Relaxed structures: P21/m V2O5(001) on Fm-3m Rb2Te(111)

3 cells of V2O5(001) on 2 of Rb2Te(111), with [100] along [10-1]; the film is strained by −2.4% and −3.9% in the plane and +4.7% along its normal. The learned potential PET-MAD placed the film on the substrate, for up to three pairs of terminations. DFT then relaxed up to 6 Å on each side of the interface, with the rest of the substrate held and the rest of the film rigid, and the same atoms of each slab alone.

The interface (90 O, 16 Rb, 8 Te and 36 V atoms), relaxed in r2SCAN+rVV10:
150
Lattice="6.0023 0 0 0 10.3962 0 0 0 56" pbc="T T F"
Rb 6 3.47 7.503
Rb 2.999 8.668 7.503
Te 6 0.005 8.684
Te 2.999 5.203 8.684
Rb 3.005 1.74 9.951
Rb 0.004 6.938 9.951
Rb 0 0 12.386
Rb 3.001 5.198 12.386
Te 3.001 1.733 13.611
Te 0 6.931 13.611
Rb 0 3.465 14.836
Rb 3.001 8.664 14.836
Rb 3.001 1.733 17.287
Rb 0 6.931 17.287
Te 0 3.465 18.512
Te 3.001 8.664 18.512
Rb 0 0 19.737
Rb 3.001 5.198 19.737
Rb 0.54 3.04 21.989
Te 3.63 1.169 22.725
Te 3.53 3.899 23.425
Rb 1.409 9.178 24.453
Rb 4.665 1.9 26.284
Rb 4.78 5.612 26.406
O 1.069 7.312 26.521
O 1.034 0.347 26.58
O 0.979 3.733 26.581
O 3.277 0.307 28.044
O 3.297 3.771 27.999
O 3.287 7.289 28.023
V 1.467 0.316 28.141
V 1.474 3.779 28.11
V 1.479 7.274 28.093
O 1.456 5.53 28.634
O 1.455 2.05 28.734
O 1.435 8.989 28.735
O 5.668 3.796 28.945
O 5.673 7.233 28.925
O 5.667 0.342 28.956
V 4.169 0.318 29.594
V 4.167 3.788 29.584
V 4.179 7.264 29.579
O 3.825 2.056 29.986
O 3.822 5.526 29.965
O 3.833 8.987 30.008
O 2.095 3.796 30.349
O 2.091 0.317 30.385
O 2.09 7.246 30.359
V 1.804 2.057 30.906
V 1.82 5.521 30.916
V 1.804 8.976 30.919
O 0.265 2.062 31.437
O 0.274 5.516 31.434
O 0.264 8.978 31.444
O 4.497 0.331 31.673
O 4.5 3.799 31.658
O 4.503 7.254 31.66
V 4.539 2.075 32.327
V 4.554 5.538 32.324
V 4.537 9.002 32.328
O 2.676 2.063 32.357
O 2.679 5.513 32.363
O 2.673 8.966 32.371
O 4.882 2.106 33.849
O 4.882 5.571 33.849
O 4.882 9.037 33.849
O 1.078 0.222 33.857
O 1.078 3.688 33.857
O 1.078 7.153 33.857
O 3.249 0.312 35.333
O 3.249 3.778 35.333
O 3.249 7.243 35.333
V 1.401 0.273 35.398
V 1.401 3.739 35.398
V 1.401 7.204 35.398
O 1.407 2.045 36.039
O 1.407 5.511 36.039
O 1.407 8.976 36.039
O 5.631 0.387 36.233
O 5.631 3.852 36.233
O 5.631 7.318 36.233
V 4.117 0.286 36.805
V 4.117 3.751 36.805
V 4.117 7.217 36.805
O 3.845 2.025 37.336
O 3.845 5.49 37.336
O 3.845 8.956 37.336
O 2.089 0.309 37.694
O 2.089 3.775 37.694
O 2.089 7.24 37.694
V 1.813 2.05 38.227
V 1.813 5.515 38.227
V 1.813 8.981 38.227
O 0.302 1.946 38.799
O 0.302 5.411 38.799
O 0.302 8.876 38.799
O 4.527 0.286 38.993
O 4.527 3.752 38.993
O 4.527 7.217 38.993
V 4.526 2.055 39.635
V 4.526 5.521 39.635
V 4.526 8.986 39.635
O 2.679 2.022 39.7
O 2.679 5.487 39.7
O 2.679 8.953 39.7
O 1.042 0.222 41.184
O 4.846 2.106 41.176
O 1.042 3.688 41.184
O 4.846 5.571 41.176
O 1.042 7.153 41.184
O 4.846 9.037 41.176
V 1.356 0.253 42.713
O 3.213 0.312 42.661
V 1.356 3.719 42.713
O 3.213 3.778 42.661
V 1.356 7.184 42.713
O 3.213 7.243 42.661
O 1.368 2.023 43.326
O 1.368 5.488 43.326
O 1.368 8.954 43.326
O 5.604 0.314 43.614
O 5.604 3.78 43.614
O 5.604 7.245 43.614
V 4.066 0.308 44.126
V 4.066 3.773 44.126
V 4.066 7.238 44.126
O 3.785 2.039 44.66
O 3.785 5.504 44.66
O 3.785 8.969 44.66
O 2.057 0.304 45.052
O 2.057 3.769 45.052
O 2.057 7.234 45.052
V 1.795 2.036 45.599
V 1.795 5.502 45.599
V 1.795 8.967 45.599
O 0.248 2.041 46.089
O 0.248 5.507 46.089
O 0.248 8.972 46.089
O 4.476 0.294 46.364
O 4.476 3.76 46.364
O 4.476 7.225 46.364
V 4.506 2.003 46.99
V 4.506 5.469 46.99
V 4.506 8.934 46.99
O 2.623 2.039 47.075
O 2.623 5.504 47.075
O 2.623 8.97 47.075
O 4.925 1.989 48.487
O 4.925 5.454 48.487
O 4.925 8.92 48.487

The strained slab of P21/m V2O5(001) alone (90 O and 36 V atoms), relaxed in r2SCAN+rVV10:
126
Lattice="6.0023 0 0 0 10.3962 0 0 0 35.84" pbc="T T F"
O 0.99 0.293 6.998
O 0.99 3.759 6.998
O 0.99 7.224 6.998
O 3.292 0.304 8.41
O 3.292 3.769 8.41
O 3.292 7.235 8.41
V 1.423 0.296 8.494
V 1.423 3.761 8.494
V 1.423 7.226 8.494
O 1.436 2.032 9.126
O 1.436 5.497 9.126
O 1.436 8.963 9.126
O 5.675 0.303 9.391
O 5.675 3.768 9.391
O 5.675 7.233 9.391
V 4.131 0.306 9.893
V 4.131 3.772 9.893
V 4.131 7.237 9.893
O 3.84 2.039 10.415
O 3.84 5.504 10.415
O 3.84 8.97 10.415
O 2.117 0.299 10.796
O 2.117 3.764 10.796
O 2.117 7.23 10.796
V 1.816 2.03 11.317
V 1.816 5.495 11.317
V 1.816 8.961 11.317
O 0.281 2.032 11.844
O 0.281 5.498 11.844
O 0.281 8.963 11.844
O 4.52 0.317 12.102
O 4.52 3.783 12.102
O 4.52 7.248 12.102
V 4.531 2.078 12.732
V 4.531 5.543 12.732
V 4.531 9.009 12.732
O 2.675 2.028 12.787
O 2.675 5.494 12.787
O 2.675 8.959 12.787
O 1.082 0.23 14.262
O 4.886 2.114 14.254
O 1.082 3.696 14.262
O 4.886 5.579 14.254
O 1.082 7.161 14.262
O 4.886 9.044 14.254
O 3.253 0.32 15.738
O 3.253 3.786 15.738
O 3.253 7.251 15.738
V 1.405 0.281 15.803
V 1.405 3.747 15.803
V 1.405 7.212 15.803
O 1.411 2.053 16.444
O 1.411 5.519 16.444
O 1.411 8.984 16.444
O 5.635 0.395 16.638
O 5.635 3.86 16.638
O 5.635 7.326 16.638
V 4.121 0.294 17.21
V 4.121 3.759 17.21
V 4.121 7.224 17.21
O 3.849 2.033 17.741
O 3.849 5.498 17.741
O 3.849 8.964 17.741
O 2.093 0.317 18.099
O 2.093 3.783 18.099
O 2.093 7.248 18.099
V 1.817 2.058 18.632
V 1.817 5.523 18.632
V 1.817 8.989 18.632
O 0.306 1.954 19.204
O 0.306 5.419 19.204
O 0.306 8.884 19.204
O 4.531 0.294 19.398
O 4.531 3.76 19.398
O 4.531 7.225 19.398
V 4.53 2.063 20.04
V 4.53 5.529 20.04
V 4.53 8.994 20.04
O 2.683 2.03 20.105
O 2.683 5.495 20.105
O 2.683 8.961 20.105
O 1.046 0.23 21.589
O 4.851 2.114 21.581
O 1.046 3.696 21.589
O 4.851 5.579 21.581
O 1.046 7.161 21.589
O 4.851 9.044 21.581
V 1.36 0.261 23.118
O 3.217 0.32 23.066
V 1.36 3.727 23.118
O 3.217 3.786 23.066
V 1.36 7.192 23.118
O 3.217 7.251 23.066
O 1.373 2.031 23.731
O 1.373 5.496 23.731
O 1.373 8.961 23.731
O 5.609 0.322 24.019
O 5.609 3.787 24.019
O 5.609 7.253 24.019
V 4.07 0.316 24.531
V 4.07 3.781 24.531
V 4.07 7.246 24.531
O 3.789 2.046 25.065
O 3.789 5.512 25.065
O 3.789 8.977 25.065
O 2.061 0.311 25.457
O 2.061 3.777 25.457
O 2.061 7.242 25.457
V 1.799 2.044 26.004
V 1.799 5.51 26.004
V 1.799 8.975 26.004
O 0.253 2.049 26.494
O 0.253 5.515 26.494
O 0.253 8.98 26.494
O 4.48 0.302 26.769
O 4.48 3.768 26.769
O 4.48 7.233 26.769
V 4.51 2.011 27.395
V 4.51 5.476 27.395
V 4.51 8.942 27.395
O 2.627 2.047 27.479
O 2.627 5.512 27.479
O 2.627 8.978 27.479
O 4.929 1.997 28.892
O 4.929 5.462 28.892
O 4.929 8.928 28.892
